Relaxed structures: I4/mmm TiH2(101) on P4/nmm Bi2OS2(001)

9 cells of TiH2(101) on 5 of Bi2OS2(001), with [13-1] along [110]; the film is strained by +4.1% and −0.7% in the plane and −1.9% along its normal. The learned potential PET-MAD placed the film on the substrate, for up to three pairs of terminations. DFT then relaxed up to 6 Å on each side of the interface, with the rest of the substrate held and the rest of the film rigid, and the same atoms of each slab alone.

The interface (40 Bi, 72 H, 20 O, 40 S and 36 Ti atoms), relaxed in r2SCAN+rVV10:
208
Lattice="3.9508 3.9508 0 -11.8525 7.9017 0 0 0 50.4" pbc="T T F"
S 0.004 1.98 7.313
S -7.898 5.93 7.313
S -3.947 5.93 7.313
S 0.004 5.93 7.313
S -7.898 9.881 7.313
Bi -1.984 3.952 7.656
Bi 1.967 3.952 7.656
Bi -9.885 7.903 7.656
Bi -5.935 7.903 7.656
Bi -1.984 7.903 7.656
S -5.926 3.952 10.142
S -1.975 3.952 10.142
S 1.976 3.952 10.142
S -9.876 7.903 10.142
S -5.926 7.903 10.142
Bi 0 1.975 11.476
Bi -7.902 5.926 11.476
Bi -3.951 5.926 11.476
Bi 0 5.926 11.476
Bi -7.902 9.877 11.476
O 0 0 12.731
O -1.975 1.975 12.731
O 1.975 1.975 12.731
O -3.951 3.951 12.731
O 0 3.951 12.731
O -5.926 5.926 12.731
O -1.975 5.926 12.731
O -7.902 7.902 12.731
O -3.951 7.902 12.731
O -5.926 9.877 12.731
Bi -5.926 3.951 13.986
Bi -1.975 3.951 13.986
Bi 1.975 3.951 13.986
Bi -9.877 7.902 13.986
Bi -5.926 7.902 13.986
S 0 1.975 15.337
S -7.902 5.926 15.337
S -3.951 5.926 15.337
S 0 5.926 15.337
S -7.902 9.877 15.337
Bi 0 1.975 17.841
Bi -7.902 5.926 17.841
Bi -3.951 5.926 17.841
Bi 0 5.926 17.841
Bi -7.902 9.877 17.841
S -5.926 3.951 18.202
S -1.975 3.951 18.202
S 1.975 3.951 18.202
S -9.877 7.902 18.202
S -5.926 7.902 18.202
S 0 1.975 21.18
S -7.902 5.926 21.18
S -3.951 5.926 21.18
S 0 5.926 21.18
S -7.902 9.877 21.18
Bi -5.926 3.951 21.541
Bi -1.975 3.951 21.541
Bi 1.975 3.951 21.541
Bi -9.877 7.902 21.541
Bi -5.926 7.902 21.541
S -5.926 3.951 24.045
S -1.975 3.951 24.045
S 1.975 3.951 24.045
S -9.877 7.902 24.045
S -5.926 7.902 24.045
Bi 0 1.975 25.396
Bi -7.902 5.926 25.396
Bi -3.951 5.926 25.396
Bi 0 5.926 25.396
Bi -7.902 9.877 25.396
O 0 0 26.651
O -1.975 1.975 26.651
O 1.975 1.975 26.651
O -3.951 3.951 26.651
O 0 3.951 26.651
O -5.926 5.926 26.651
O -1.975 5.926 26.651
O -7.902 7.902 26.651
O -3.951 7.902 26.651
O -5.926 9.877 26.651
Bi -5.926 3.951 27.906
Bi -1.975 3.951 27.906
Bi 1.975 3.951 27.906
Bi -9.877 7.902 27.906
Bi -5.926 7.902 27.906
S -7.94 5.95 29.138
S 0.024 5.889 29.14
S -0.017 1.944 29.332
S -7.933 9.86 29.329
S -3.917 5.96 29.478
Bi -7.839 5.689 31.621
Bi -0.237 5.989 31.623
Bi -4.787 5.091 31.725
Bi -0.121 1.875 31.843
Bi -8.006 9.752 31.838
S -2.01 3.615 32.246
S -6.263 7.873 32.243
S 1.557 3.994 32.331
S -9.841 7.484 32.328
S -2.773 7.11 33.178
H 0.637 6.148 34.235
H -7.683 6.572 34.232
H -0.147 3.025 34.331
H -6.858 9.734 34.333
H 3.034 3.983 34.435
H -9.85 8.96 34.437
H -5.348 4.53 34.467
H -2.348 5.208 34.463
H -4.67 7.53 34.46
Ti -1.951 3.474 34.779
Ti 1.174 4.393 34.809
Ti -4.104 5.779 34.848
Ti -9.438 7.106 34.804
Ti -6.404 7.931 34.775
Ti -7.208 4.833 34.916
Ti -1.104 6.625 34.918
Ti 0.248 1.367 35.159
Ti -8.522 10.135 35.162
H -1.558 1.745 35.519
H -3.705 3.952 35.485
H -0.627 4.811 35.454
H -5.916 6.166 35.483
H -8.127 8.319 35.518
H -5.06 9.245 35.451
H 1.558 2.686 35.597
H -2.825 7.049 35.639
H -11.139 7.485 35.597
H -1.968 3.49 36.776
H 1.105 4.372 36.801
H -4.142 5.683 36.779
H -1.075 6.552 36.808
H -9.408 6.976 36.797
H -6.335 7.859 36.77
H -3.273 8.754 36.806
H 0.239 1.295 36.965
H -8.527 10.054 36.965
Ti -3.72 3.918 37.429
Ti -0.662 4.768 37.418
Ti -5.908 6.107 37.427
Ti -2.845 6.981 37.446
Ti -8.097 8.244 37.446
Ti -5.056 9.157 37.418
Ti -1.566 1.725 37.453
Ti 1.536 2.623 37.508
Ti -7.199 11.355 37.504
H -0.252 3.003 38.035
H 2.862 3.891 38.048
H -5.489 4.314 38.024
H -2.421 5.187 38.017
H 0.621 6.07 38.017
H -7.685 6.471 38.016
H -4.616 7.381 38.017
H -9.858 8.706 38.046
H -6.804 9.548 38.033
H -1.529 1.582 39.336
H 1.544 2.46 39.336
H -3.724 3.777 39.336
H -0.651 4.655 39.336
H -5.919 5.972 39.336
H -2.846 6.85 39.336
H -8.114 8.167 39.336
H -5.041 9.045 39.336
H -7.236 11.24 39.336
Ti -0.226 2.878 39.911
Ti 2.847 3.756 39.911
Ti -5.494 4.195 39.911
Ti -2.421 5.073 39.911
Ti 0.652 5.951 39.911
Ti -7.689 6.39 39.911
Ti -4.616 7.268 39.911
Ti -9.884 8.585 39.911
Ti -6.811 9.463 39.911
H 0.2 1.096 40.527
H -1.995 3.291 40.527
H 1.078 4.169 40.527
H -4.19 5.486 40.527
H -1.117 6.364 40.527
H -9.458 6.803 40.527
H -6.385 7.681 40.527
H -3.312 8.559 40.527
H -8.58 9.876 40.527
H -0.213 2.823 41.813
H 2.86 3.701 41.813
H -5.48 4.14 41.813
H -2.407 5.018 41.813
H 0.665 5.896 41.813
H -7.675 6.335 41.813
H -4.602 7.213 41.813
H -9.87 8.53 41.813
H -6.797 9.408 41.813
Ti 0.21 1.043 42.366
Ti -1.985 3.238 42.366
Ti 1.088 4.116 42.366
Ti -4.18 5.433 42.366
Ti -1.107 6.311 42.366
Ti -9.448 6.75 42.366
Ti -6.375 7.627 42.366
Ti -3.302 8.505 42.366
Ti -8.57 9.822 42.366
H -1.549 1.481 43.131
H 1.524 2.359 43.131
H -3.743 3.676 43.131
H -0.671 4.554 43.131
H -5.938 5.871 43.131
H -2.866 6.749 43.131
H -8.133 8.066 43.131
H -5.06 8.944 43.131
H -7.255 11.139 43.131

The strained slab of I4/mmm TiH2(101) alone (72 H and 36 Ti atoms), relaxed in r2SCAN+rVV10:
108
Lattice="3.9508 3.9508 0 -11.8525 7.9017 0 0 0 22.4" pbc="T T F"
H -3.211 2.412 6.686
H -0.138 3.29 6.686
H 2.935 4.168 6.686
H -5.406 4.607 6.687
H -2.333 5.485 6.687
H -7.601 6.802 6.686
H -4.528 7.68 6.687
H -9.796 8.997 6.686
H -6.723 9.875 6.686
Ti 0.294 1.533 7.503
Ti -1.901 3.728 7.504
Ti 1.172 4.606 7.503
Ti -7.17 5.045 7.504
Ti -4.096 5.923 7.504
Ti -1.023 6.801 7.504
Ti -9.364 7.24 7.503
Ti -6.292 8.118 7.504
Ti -8.486 10.313 7.503
H -1.48 1.938 8.04
H 1.593 2.816 8.04
H -3.675 4.133 8.04
H -0.602 5.011 8.04
H -5.87 6.328 8.04
H -2.797 7.206 8.04
H -11.138 7.645 8.04
H -8.065 8.523 8.04
H -4.992 9.401 8.04
H 0.268 1.415 9.352
H -1.927 3.61 9.352
H 1.146 4.488 9.352
H -7.195 4.927 9.352
H -4.122 5.805 9.353
H -1.049 6.683 9.352
H -9.39 7.122 9.352
H -6.317 8 9.352
H -8.512 10.195 9.352
Ti -1.505 1.822 9.981
Ti 1.567 2.7 9.981
Ti -3.7 4.017 9.981
Ti -0.627 4.895 9.981
Ti -5.895 6.212 9.982
Ti -2.823 7.09 9.982
Ti -11.163 7.529 9.981
Ti -8.09 8.407 9.981
Ti -5.018 9.285 9.981
H -3.277 2.228 10.553
H -0.205 3.106 10.553
H 2.868 3.984 10.553
H -5.472 4.423 10.553
H -2.399 5.301 10.553
H -7.667 6.618 10.553
H -4.594 7.496 10.553
H -9.862 8.813 10.553
H -6.789 9.691 10.553
H -1.528 1.683 11.853
H 1.545 2.561 11.853
H -3.723 3.878 11.853
H -0.65 4.756 11.853
H -5.918 6.073 11.853
H -2.845 6.95 11.853
H -8.113 8.268 11.853
H -5.04 9.145 11.853
H -7.235 11.34 11.853
Ti -0.225 2.979 12.428
Ti 2.848 3.857 12.428
Ti -5.493 4.296 12.428
Ti -2.42 5.174 12.428
Ti 0.653 6.052 12.428
Ti -7.688 6.491 12.428
Ti -4.615 7.369 12.428
Ti -9.883 8.686 12.428
Ti -6.81 9.564 12.428
H 0.201 1.197 13.044
H -1.994 3.392 13.044
H 1.079 4.269 13.044
H -4.189 5.586 13.044
H -1.116 6.464 13.044
H -9.457 6.903 13.044
H -6.384 7.781 13.044
H -3.311 8.659 13.044
H -8.579 9.976 13.044
H -0.212 2.923 14.331
H 2.861 3.801 14.331
H -5.479 4.24 14.331
H -2.406 5.118 14.331
H 0.666 5.996 14.331
H -7.674 6.435 14.331
H -4.601 7.313 14.331
H -9.869 8.63 14.331
H -6.796 9.508 14.331
Ti 0.211 1.143 14.883
Ti -1.984 3.338 14.883
Ti 1.089 4.216 14.883
Ti -4.179 5.533 14.883
Ti -1.106 6.411 14.883
Ti -9.447 6.85 14.883
Ti -6.374 7.728 14.883
Ti -3.301 8.606 14.883
Ti -8.569 9.923 14.883
H -1.548 1.582 15.648
H 1.525 2.46 15.648
H -3.742 3.776 15.648
H -0.67 4.655 15.648
H -5.937 5.971 15.648
H -2.865 6.849 15.648
H -8.132 8.166 15.648
H -5.059 9.044 15.648
H -7.254 11.239 15.648
